Relaxed point defects in GaGe2Sb (I-42d)

Each is one defect in a periodic cell, named by the atoms that it adds and removes. Nearby atoms may have rearranged, and its site needn't be the most stable one. Unless it was free, the lattice is the bulk crystal's, which may come from another functional.

One interstitial Co atom (CoGa16Ge32Sb16, net moment 1.1 μB), relaxed in r2SCAN+rVV10 with the lattice free:
65
Lattice="-11.7867 -0.02 -0.0054 -0.02 -11.8103 -0.0038 0.0055 0.0039 11.8739" pbc="T T T"
Ga -5.874 -5.908 -0.001
Co -2.373 -5.28 0.787
Ge -4.615 -10.367 1.447
Ge -7.2 -7.39 1.448
Ge -10.489 -10.332 1.459
Ge -1.338 -7.386 1.473
Ge -4.54 -4.451 1.481
Ge -10.488 -4.439 1.456
Ge -7.18 -1.497 1.472
Ge -1.271 -1.449 1.465
Sb -2.951 -11.805 2.946
Ga -5.938 -8.904 2.916
Ga -11.768 -8.842 2.944
Sb -8.835 -5.91 2.938
Ga -5.839 -2.956 2.938
Ga -0.018 -2.963 2.947
Sb -8.847 -0.029 2.948
Sb -2.97 -5.961 3.154
Ge -7.396 -10.188 4.428
Ge -1.484 -10.133 4.409
Ge -10.309 -7.547 4.436
Ge -7.344 -4.256 4.402
Ge -10.328 -1.678 4.426
Ge -4.388 -1.655 4.439
Ge -4.511 -7.652 4.481
Ge -1.456 -4.246 4.488
Sb -0.023 -11.798 5.9
Ga -8.851 -8.871 5.917
Ga -2.959 -8.884 5.927
Sb -11.763 -5.911 5.948
Sb -5.932 -5.924 5.924
Ga -8.829 -2.97 5.89
Ga -2.933 -2.942 5.95
Sb -5.882 -0.013 5.914
Ge -10.155 -10.354 7.386
Ge -4.258 -10.354 7.408
Ge -7.57 -7.398 7.421
Ge -1.658 -7.388 7.383
Ge -10.104 -4.43 7.409
Ge -4.254 -4.448 7.384
Ge -7.547 -1.488 7.381
Ge -1.627 -1.468 7.416
Sb -5.9 -8.867 8.883
Sb -0.036 -8.877 8.876
Ga -8.856 -5.919 8.912
Ga -2.963 -5.927 8.864
Sb -11.752 -2.954 8.889
Sb -5.917 -2.988 8.864
Ga -8.829 -0.011 8.877
Ga -2.946 -0.02 8.89
Ge -1.473 -4.618 10.315
Ge -4.471 -1.309 10.324
Ge -7.383 -10.514 10.357
Ge -1.493 -10.535 10.369
Ge -10.362 -7.238 10.351
Ge -4.419 -7.219 10.374
Ge -7.362 -4.633 10.385
Ge -10.288 -1.305 10.379
Sb -8.849 -8.858 11.842
Ga -11.77 -5.902 11.834
Sb -2.891 -2.873 11.802
Ga -5.905 -0.016 11.849
Ga -11.774 -11.804 11.854
Sb -2.956 -8.885 11.851
Sb -8.82 -2.963 11.859
